Relaxed point defects in Zn2GeSiP4 (I-4)

Each is one defect in a periodic cell, named by the atoms that it adds and removes. Nearby atoms may have rearranged, and its site needn't be the most stable one. Unless it was free, the lattice is the bulk crystal's, which may come from another functional.

Pb in place of one Si atom (Ge6P24PbSi5Zn12), loosely relaxed in r2SCAN:
48
Lattice="2.7064 -8.1193 -5.2975 2.7064 8.1193 -5.2975 8.1193 -2.7064 5.2975" pbc="T T T"
Zn 5.415 0 -10.587
Zn 5.423 -2.696 -7.937
Si 8.124 -0.022 -7.945
Zn 5.376 2.703 -7.929
P 6.833 -1.348 -6.66
P 4.049 -4.116 -6.642
P 4.019 1.274 -6.643
Ge 5.43 -0.052 -5.351
Zn 2.717 -2.7 -5.295
Ge 5.364 -5.436 -5.239
Zn 8.122 -2.679 -5.214
P 6.863 1.252 -4.124
P 3.959 4.14 -4.126
P 4.079 -6.817 -3.889
P 6.697 -4.031 -3.925
P 12.161 -4.013 -3.894
P 4.124 -1.376 -3.946
P 9.561 -1.372 -3.911
Zn 8.146 -5.406 -2.665
Si 5.399 -2.708 -2.651
Zn 2.661 -0.009 -2.684
Zn 8.114 -0.042 -2.655
Si 10.801 2.7 -2.676
Si 10.834 -2.711 -2.649
Pb 5.416 2.702 -2.645
P 9.542 -9.395 -1.353
P 6.771 -6.84 -1.399
P 4.069 -3.993 -1.37
P 9.511 -3.998 -1.354
P 1.276 -1.39 -1.406
P 6.719 -1.413 -1.352
P 9.455 1.423 -1.403
P 3.947 1.247 -1.186
P 6.881 4.148 -1.175
Zn 5.452 -5.402 -0.086
Ge 2.676 -2.664 -0.058
Zn 10.769 -0.005 -0.087
Ge 8.131 -8.117 -0.006
Ge 8.119 -2.699 -0.005
Zn 5.418 -0.055 0.074
Ge 8.181 2.718 0.052
P 9.417 -6.721 1.349
P 6.811 -4.099 1.324
P 9.42 -1.293 1.334
P 3.986 -1.374 1.387
P 6.846 1.32 1.353
Si 8.14 0.016 2.65
Zn 5.473 -2.698 2.665

Pb in place of one Si atom (Ge6P24PbSi5Zn12, charge +2), loosely relaxed in r2SCAN:
48
Lattice="2.7064 -8.1193 -5.2975 2.7064 8.1193 -5.2975 8.1193 -2.7064 5.2975" pbc="T T T"
Si 8.111 -0.023 -7.941
Zn 5.366 2.736 -7.934
Zn 5.261 -2.568 -7.675
P 3.916 1.287 -6.771
P 4.033 -4.171 -6.616
P 6.83 -1.276 -6.59
Ge 5.294 0.046 -5.414
Zn 2.717 -2.675 -5.311
Ge 5.32 -5.446 -5.161
Zn 8.097 -2.656 -5.209
P 6.223 1.951 -4.43
P 4.564 3.511 -4.38
P 9.551 -1.362 -3.955
P 4.123 -1.329 -3.976
P 6.731 -4.043 -3.948
P 12.193 -4.029 -3.899
P 4.039 -6.83 -3.848
Si 10.791 -2.749 -2.707
Si 5.461 -2.646 -2.749
Zn 2.63 -0.049 -2.688
Zn 8.113 -5.424 -2.626
Zn 8.344 -0.158 -2.418
Pb 5.46 2.622 -2.102
P 4.166 -3.942 -1.504
P 6.736 -6.854 -1.36
P 9.495 -4.004 -1.372
P 1.3 -1.445 -1.353
P 6.706 -1.373 -1.354
P 9.501 1.486 -1.362
P 9.549 -9.41 -1.338
P 6.995 4.249 -1.073
P 3.819 1.119 -1.045
Zn 5.489 -5.321 -0.135
Ge 2.797 -2.723 -0.11
Zn 10.736 -0.053 -0.09
Ge 8.153 -8.104 -0.013
Ge 8.128 -2.694 -0.019
Zn 0.028 -0.01 0.003
Ge 8.188 2.701 0.12
Zn 5.409 -0.11 0.159
P 9.432 -6.706 1.333
P 6.83 -4.091 1.32
P 9.417 -1.309 1.35
P 3.967 -1.43 1.44
P 6.828 1.309 1.386
Si 8.132 -5.404 2.608
Zn 5.522 -2.701 2.641
Si 8.129 -0.01 2.652

Pb in place of one Si atom (Ge6P24PbSi5Zn12, charge -2), loosely relaxed in r2SCAN:
48
Lattice="2.7064 -8.1193 -5.2975 2.7064 8.1193 -5.2975 8.1193 -2.7064 5.2975" pbc="T T T"
Zn 5.456 -2.68 -8.021
Zn 5.327 2.737 -7.855
P 4.063 -4.058 -6.668
P 6.859 -1.346 -6.716
P 4.001 1.273 -6.598
Ge 5.517 -0.032 -5.376
Zn 2.733 -8.093 -5.298
Zn 2.741 -2.668 -5.293
Zn 8.164 -2.706 -5.289
Ge 5.3 -5.415 -5.196
P 6.917 1.289 -4.17
P 4.055 4.173 -4.125
P 9.582 -1.385 -3.955
P 4.16 -1.32 -3.953
P 6.699 -3.993 -3.937
P 12.164 -3.996 -3.931
P 4 -6.764 -3.813
Si 5.435 -8.117 -2.716
Zn 8.153 -5.385 -2.694
Si 5.42 -2.669 -2.659
Si 10.859 -2.698 -2.661
Zn 2.681 0.029 -2.68
Zn 8.143 -0.023 -2.74
Zn 8.144 5.338 -2.583
Pb 5.127 2.341 -2.54
P 1.263 -1.374 -1.455
P 9.55 -9.392 -1.368
P 6.785 -6.82 -1.439
P 9.53 -3.985 -1.362
P 4.079 -3.936 -1.376
P 6.773 -1.385 -1.375
P 9.454 1.419 -1.433
P 6.791 4.01 -1.266
P 3.525 0.797 -0.641
Zn 5.472 -5.37 -0.125
Ge 2.685 -2.607 -0.059
Zn 10.808 0.094 -0.068
Ge 8.148 -8.103 -0.035
Ge 8.156 -2.669 -0.006
Ge 8.169 2.748 0.008
Zn 5.519 -0.079 0.104
P 9.424 -6.709 1.343
P 6.827 -4.074 1.31
P 9.452 -1.24 1.336
P 4.051 -1.404 1.419
P 6.883 1.337 1.351
Si 8.084 -5.416 2.604
Si 8.152 0.041 2.659

Pb in place of one Si atom (Ge6P24PbSi5Zn12, charge +1, atomic moments summing to 0.6 μB), loosely relaxed in r2SCAN:
48
Lattice="2.7064 -8.1193 -5.2975 2.7064 8.1193 -5.2975 8.1193 -2.7064 5.2975" pbc="T T T"
Zn 5.429 -2.693 -7.926
Si 8.119 -0.013 -7.937
Zn 5.378 2.718 -7.931
P 6.831 -1.339 -6.655
P 4.057 -4.103 -6.639
P 4.026 1.294 -6.646
Zn 2.71 -8.109 -5.286
Zn 2.714 -2.692 -5.293
Ge 5.418 -0.046 -5.339
Ge 5.366 -5.42 -5.223
Zn 8.111 -2.671 -5.208
P 6.865 1.271 -4.138
P 3.956 4.15 -4.139
P 4.079 -6.807 -3.893
P 6.699 -4.019 -3.916
P 12.165 -3.999 -3.895
P 4.114 -1.37 -3.944
P 9.56 -1.371 -3.917
Zn 8.139 -5.397 -2.654
Zn 2.655 -0.001 -2.685
Zn 8.102 -0.03 -2.651
Si 5.398 -2.689 -2.642
Si 10.834 -2.702 -2.628
Pb 5.419 2.711 -2.622
P 6.77 -6.833 -1.395
P 4.066 -3.984 -1.376
P 9.507 -3.995 -1.353
P 1.273 -1.375 -1.407
P 9.444 1.436 -1.405
P 9.538 -9.385 -1.347
P 6.725 -1.397 -1.35
P 3.934 1.255 -1.192
P 6.896 4.168 -1.176
Zn 5.451 -5.384 -0.087
Ge 2.68 -2.648 -0.053
Zn 10.763 -0.002 -0.081
Ge 8.129 -8.102 0.007
Ge 8.122 -2.691 0.005
Zn 5.42 -0.041 0.072
Ge 8.177 2.72 0.076
P 6.804 -4.084 1.323
P 9.414 -1.276 1.335
P 9.42 -6.708 1.351
P 3.99 -1.352 1.38
P 6.836 1.326 1.359
Si 8.091 -5.408 2.626
Zn 5.478 -2.677 2.665
Si 8.139 0.029 2.668

Pb in place of one Si atom (Ge16P64PbSi15Zn32, charge -1, atomic moments summing to 0.3 μB), relaxed in r2SCAN:
128
Lattice="0 -10.8257 -10.595 -10.8257 0 -10.595 10.8257 0 -10.595" pbc="T T T"
P -1.381 -9.546 -27.863
P 1.463 -9.593 -25.312
P -1.465 -6.658 -25.307
P -4.117 -9.43 -25.149
Pb 0.001 -8.126 -23.855
Si -5.409 -8.121 -23.842
Si 5.405 -8.125 -23.842
Si -0.001 -2.716 -23.837
P -6.725 -9.421 -22.554
P 4.084 -9.416 -22.55
P -4.09 -6.828 -22.549
P -1.314 -4.017 -22.54
P -1.461 -9.579 -22.384
P 1.457 -6.669 -22.382
Zn 5.414 -5.419 -21.193
Ge 2.704 -2.718 -21.196
Ge -2.757 -8.141 -21.144
Ge 2.752 -8.107 -21.141
Zn -0.018 -5.384 -21.127
P -9.413 -9.517 -19.842
P -4.041 -9.522 -19.798
P 1.424 -9.506 -19.822
P 6.827 -9.52 -19.84
P -6.831 -6.725 -19.838
P -1.429 -6.742 -19.823
P 4.037 -6.726 -19.796
P -4.006 -4.106 -19.835
P 1.426 -4.092 -19.807
P -1.413 -1.326 -19.845
Zn -0.013 -2.724 -18.559
Si -2.706 -0.013 -18.551
Zn -5.425 -8.107 -18.546
Zn -0.002 -8.123 -18.541
Zn 5.421 -8.14 -18.545
Si -2.716 -5.419 -18.533
Si 2.715 -5.417 -18.524
P -6.788 -9.547 -17.288
P -9.449 -6.701 -17.268
P 6.784 -6.7 -17.288
P -6.807 -4.115 -17.254
P -1.397 -4.121 -17.252
P -4.019 -1.307 -17.254
P 1.401 -1.347 -17.295
P -1.394 -9.531 -17.246
P 4.027 -9.534 -17.246
P -4.031 -6.715 -17.245
P 1.39 -6.715 -17.246
P 4.027 -4.115 -17.242
Zn -8.083 -8.108 -15.973
Zn 8.081 -8.137 -15.972
Ge 0.018 -0.06 -15.953
Zn -2.711 -8.122 -15.892
Zn 2.708 -8.125 -15.896
Ge -5.416 -5.411 -15.893
Ge -0.003 -5.416 -15.891
Ge 5.414 -5.419 -15.895
Zn -8.125 -2.717 -15.89
Zn -2.704 -2.708 -15.893
Zn 2.706 -2.715 -15.894
Ge -5.411 -0.013 -15.895
Ge 5.407 -0.004 -15.896
P -6.713 -6.815 -14.553
P -4.124 -9.438 -14.538
P 1.295 -9.437 -14.536
P -1.298 -6.808 -14.535
P 4.119 -6.809 -14.537
P -9.541 -4.038 -14.539
P -4.121 -4.019 -14.537
P 1.291 -4.022 -14.533
P 6.696 -4.011 -14.542
P -6.71 -1.4 -14.538
P -1.291 -1.385 -14.539
P 4.127 -1.411 -14.541
Zn -8.075 -5.392 -13.259
Zn -2.713 -5.414 -13.253
Zn 2.706 -5.416 -13.251
Zn -2.757 -0.028 -13.261
Si -0.001 -8.123 -13.245
Zn 8.088 -5.373 -13.245
Si -5.415 -2.71 -13.241
Si -0.004 -2.706 -13.243
Si 5.412 -2.711 -13.248
Zn 2.733 -0.049 -13.244
P -1.314 -9.425 -11.96
P -4.104 -6.825 -11.96
P 1.312 -6.823 -11.957
P -6.715 -4.002 -11.953
P -1.319 -4.007 -11.957
P 4.099 -4.009 -11.957
P -9.51 -1.416 -11.957
P -4.113 -1.419 -11.953
P 6.723 -1.411 -11.956
P 1.308 -1.405 -11.946
Ge -2.71 -8.127 -10.608
Ge 2.707 -8.122 -10.603
Zn -0.003 -5.414 -10.603
Zn 5.414 -5.419 -10.604
Ge -2.708 -2.706 -10.6
Ge 2.71 -2.707 -10.603
Ge 8.111 -2.714 -10.601
Zn -5.418 -0.003 -10.599
Zn 5.407 0.001 -10.604
Zn 0.013 -0.038 -10.533
P -1.419 -6.731 -9.251
P -4.006 -4.095 -9.253
P 1.413 -4.096 -9.251
P -6.824 -1.327 -9.253
P -1.43 -1.332 -9.211
P 4.001 -1.314 -9.242
Zn -0.003 -8.123 -7.968
Si -2.711 -5.407 -7.965
Si 2.703 -5.408 -7.953
Zn -5.416 -2.712 -7.954
Zn 0.013 -2.701 -7.964
Zn 5.41 -2.709 -7.955
Si -8.118 -0.015 -7.965
Si -2.719 -0.005 -7.928
Si 2.711 -0.005 -7.938
P -1.403 -4.076 -6.701
P 1.393 -1.303 -6.653
P -4.031 -1.309 -6.647
Ge -0.025 -5.365 -5.357
Zn -2.707 -2.707 -5.3
Ge 0 -0.005 -5.297
P -1.294 -1.4 -3.94
Zn -2.708 -0.007 -2.657
Zn 2.707 -0.005 -2.657
Zn 0.001 -0.007 -0.008
